Relaxed structures: C2/c Nb2O5(100) on Pnna BiNbO4(010)

1 cell of Nb2O5(100) on 1 of BiNbO4(010), with [010] along [001]; the film is strained by +2.5% and +2.3% in the plane and −1.7% along its normal. The learned potential PET-MAD placed the film on the substrate, for up to three pairs of terminations. DFT then relaxed up to 6 Å on each side of the interface, with the rest of the substrate held and the rest of the film rigid, and the same atoms of each slab alone.

The interface (8 Bi, 20 Nb and 62 O atoms), relaxed in r2SCAN+rVV10:
90
Lattice="4.9798 0 0 0 5.6805 0 0 0 53.76" pbc="T T F"
Bi 3.579 4.158 6.625
O 4.368 2.336 7.201
O 0.292 5.044 7.345
O 2.464 0.698 8.404
O 2.586 3.715 8.421
Nb 3.707 1.892 8.97
Nb 1.115 4.854 9.085
O 0.068 3.488 9.725
O 4.965 0.695 9.753
O 2.889 2.359 10.74
O 2.036 5.189 10.841
Bi 1.369 1.42 11.934
Bi 3.611 4.26 11.934
O 2.907 0.469 13.088
O 2.073 3.31 13.088
O 0.025 2.041 14.182
O 4.955 4.881 14.182
Nb 3.735 0.859 14.852
Nb 1.245 3.699 14.852
O 2.465 2.041 15.522
O 2.515 4.881 15.522
O 4.563 0.469 16.617
O 0.417 3.31 16.617
Bi 1.121 1.42 17.77
Bi 3.859 4.26 17.77
O 4.563 2.371 18.924
O 0.417 5.211 18.924
O 2.465 0.799 20.019
O 2.515 3.639 20.019
Nb 3.735 1.981 20.689
Nb 1.245 4.821 20.689
O 0.025 0.799 21.359
O 4.955 3.639 21.359
O 2.907 2.371 22.453
O 2.073 5.211 22.453
Bi 1.369 1.42 23.607
Bi 3.611 4.26 23.607
O 3.08 0.581 24.658
O 1.937 3.396 24.701
O 4.658 4.534 25.99
O 0.363 1.666 26.117
Nb 3.79 0.684 26.519
Nb 1.205 3.588 26.58
O 2.745 2.175 26.936
O 2.197 5.098 26.936
O 4.148 0.418 28.475
O 0.827 3.276 28.48
Bi 1.374 1.012 28.578
O 2.716 2.144 30.102
O 2.23 5.089 30.074
Nb 1.397 3.465 30.583
Nb 3.842 0.475 30.695
O 0.29 1.681 30.704
O 4.736 4.516 30.881
O 1.919 3.533 32.417
O 3.156 0.69 32.455
O 4.765 2.621 33.777
O 0.337 5.463 33.779
Nb 3.78 1.179 34.182
Nb 1.318 4.014 34.162
O 2.212 2.065 34.943
O 2.884 4.899 34.94
O 4.708 0.95 36.031
O 0.395 3.789 36.033
Nb 1.283 1.83 36.81
Nb 3.817 4.67 36.808
O 2.298 0.412 37.201
O 2.806 3.25 37.198
O 0.602 2.35 38.523
O 4.501 5.188 38.522
O 2.804 1.453 39.844
O 2.298 4.294 39.845
Nb 3.819 0.035 40.232
Nb 1.282 2.877 40.234
O 0.396 0.921 41.012
O 4.706 3.758 41.011
O 2.219 2.649 42.093
O 2.885 5.488 42.095
Nb 1.314 0.684 42.862
Nb 3.789 3.524 42.862
O 4.774 2.089 43.266
O 0.327 4.93 43.263
O 1.946 1.154 44.607
O 3.151 3.993 44.605
Nb 1.41 1.235 46.41
Nb 3.678 4.075 46.409
O 0.078 2.537 46.453
O 0.026 5.38 46.458
O 2.626 2.44 47.138
O 2.457 5.28 47.131

The strained slab of C2/c Nb2O5(100) alone (12 Nb and 30 O atoms), relaxed in r2SCAN+rVV10:
42
Lattice="4.9798 0 0 0 5.6805 0 0 0 30.24" pbc="T T F"
O 2.646 2.259 6.509
O 2.484 5.099 6.508
Nb 3.698 0.616 7.229
O 0.101 2.159 7.222
Nb 1.431 3.457 7.23
O 0.049 4.999 7.222
O 3.153 0.704 9.038
O 1.975 3.544 9.038
O 4.79 2.608 10.38
O 0.337 5.448 10.38
Nb 3.796 1.168 10.772
Nb 1.331 4.008 10.772
O 2.233 2.059 11.543
O 2.894 4.901 11.543
O 4.721 0.946 12.633
O 0.408 3.785 12.634
Nb 1.296 1.826 13.412
Nb 3.83 4.667 13.41
O 2.311 0.408 13.803
O 2.819 3.246 13.8
O 0.615 2.347 15.125
O 4.514 5.184 15.124
O 2.817 1.449 16.446
O 2.311 4.29 16.447
Nb 3.832 0.032 16.834
Nb 1.295 2.873 16.836
O 0.409 0.917 17.614
O 4.719 3.754 17.613
O 2.232 2.645 18.695
O 2.898 5.484 18.697
Nb 1.327 0.681 19.464
Nb 3.802 3.521 19.464
O 4.787 2.086 19.868
O 0.34 4.926 19.865
O 1.959 1.151 21.209
O 3.164 3.99 21.206
Nb 1.423 1.232 23.012
Nb 3.691 4.072 23.011
O 0.091 2.534 23.055
O 0.039 5.376 23.06
O 2.639 2.436 23.739
O 2.47 5.276 23.733
